Relaxed structures: In0.8125Al0.125Ga0.0625Sb/In0.75Al0.25Sb on In0.75Al0.25Sb(001)

Each layer is strained to the substrate's lattice, and an alloy is one quasirandom cell.

Bulk In0.8125Al0.125Ga0.0625Sb, strained in its (001) plane (2 Al, 1 Ga, 13 In and 16 Sb atoms), relaxed in r2SCAN+rVV10:
32
Lattice="9.1019 0 0 0 9.1019 0 0 0 12.9376" pbc="T T T"
Al 4.588 4.586 0.805
In 9.071 4.583 0.81
In 4.585 9.072 0.801
In 9.064 9.065 0.806
Sb 2.364 4.567 2.321
Sb 6.742 4.637 2.425
Sb 2.274 9.094 2.399
Sb 6.824 9.017 2.504
In 2.289 2.298 4.019
In 6.813 2.294 4.02
In 2.287 6.809 4.019
Al 6.811 6.809 4.018
Sb 4.637 6.826 5.581
Sb 9.014 6.815 5.559
Sb 4.562 2.276 5.687
Sb 9.091 2.284 5.664
In 4.586 4.587 7.281
In 9.067 4.586 7.277
In 4.583 9.065 7.284
In 9.066 9.064 7.28
Sb 2.276 4.561 8.872
Sb 2.283 9.092 8.895
Sb 6.826 4.644 8.98
Sb 6.814 9.005 9.002
In 2.297 2.289 10.536
In 6.808 2.286 10.536
In 2.294 6.813 10.536
Ga 6.81 6.811 10.536
Sb 9.008 6.823 12.046
Sb 4.645 6.744 12.123
Sb 9.094 2.273 12.153
Sb 4.564 2.363 12.23

A superlattice of the two layers (9 Al, 1 Ga, 38 In and 48 Sb atoms), relaxed in r2SCAN:
96
Lattice="9.1019 0 0 0 9.1019 0 0 0 38.6866" pbc="T T T"
In 9.086 4.567 0.848
In 4.566 9.088 0.845
In 9.082 9.083 0.803
Al 4.566 4.57 0.857
Sb 2.262 0.011 2.441
Sb 2.358 4.545 2.38
Sb 6.744 4.639 2.442
Sb 6.836 9.015 2.504
In 6.817 2.293 4.036
In 2.283 6.813 4.04
Al 6.815 6.812 4.031
In 2.286 2.296 4.077
Sb 4.64 6.828 5.593
Sb 9.011 6.816 5.579
Sb 4.573 2.274 5.715
Sb 9.081 2.283 5.698
In 4.59 4.591 7.3
In 9.063 4.59 7.3
In 4.588 9.061 7.304
In 9.062 9.061 7.303
Sb 2.275 4.562 8.89
Sb 2.283 9.093 8.909
Sb 6.827 4.646 9.003
Sb 6.814 9.004 9.021
In 2.296 2.287 10.553
In 6.811 2.284 10.554
In 2.293 6.818 10.552
Ga 6.812 6.815 10.553
Sb 4.647 6.748 12.132
Sb 9.007 6.834 12.065
Sb 9.094 2.265 12.176
Sb 4.565 2.359 12.243
Al 4.591 4.589 13.74
In 9.067 4.586 13.75
In 4.588 9.069 13.755
In 9.06 9.063 13.785
Sb 2.366 4.582 15.24
Sb 6.74 4.642 15.362
Sb 2.288 9.083 15.362
Sb 6.807 9.013 15.484
In 2.309 2.32 16.928
In 6.795 2.314 16.974
In 2.305 6.791 16.98
Al 6.793 6.789 16.985
Sb 9.017 6.802 18.493
Sb 0.015 2.296 18.559
Sb 4.635 6.732 18.585
Sb 4.539 2.37 18.651
Al 4.562 4.569 20.175
In 9.094 4.57 20.209
In 4.56 9.083 20.16
In 9.093 9.081 20.164
Sb 2.382 4.58 21.74
Sb 6.722 4.554 21.755
Sb 2.288 9.073 21.803
Sb 6.815 9.098 21.817
In 2.334 2.291 23.399
In 6.77 2.291 23.428
In 6.771 6.809 23.443
In 2.334 6.809 23.473
Sb 0.006 2.284 24.976
Sb 9.087 6.818 25.026
Sb 4.546 2.274 25.162
Sb 4.572 6.827 25.212
In 9.082 0.019 26.646
Al 4.568 4.532 26.648
In 9.082 4.532 26.644
Al 4.567 0.018 26.653
Sb 2.369 0.001 28.171
Sb 6.728 0.088 28.247
Sb 2.361 4.548 28.151
Sb 6.738 4.462 28.229
In 2.318 2.285 29.812
Al 6.778 2.286 29.805
In 2.325 6.815 29.808
In 6.781 6.816 29.804
Sb 9.012 2.267 31.3
Sb 4.638 2.356 31.431
Sb 0.003 6.836 31.387
Sb 4.553 6.744 31.52
In 4.565 0.024 33.029
In 9.087 0.026 33.023
Al 4.566 4.526 33.014
In 9.089 4.526 32.987
Sb 2.359 4.517 34.54
Sb 6.745 4.543 34.565
Sb 2.284 0.028 34.663
Sb 6.818 0.006 34.69
In 2.312 6.784 36.225
In 2.313 2.314 36.304
In 6.792 2.315 36.283
In 6.792 6.785 36.264
Sb 0.011 6.803 37.841
Sb 9.089 2.295 37.891
Sb 4.568 2.371 38.006
Sb 4.541 6.732 37.956
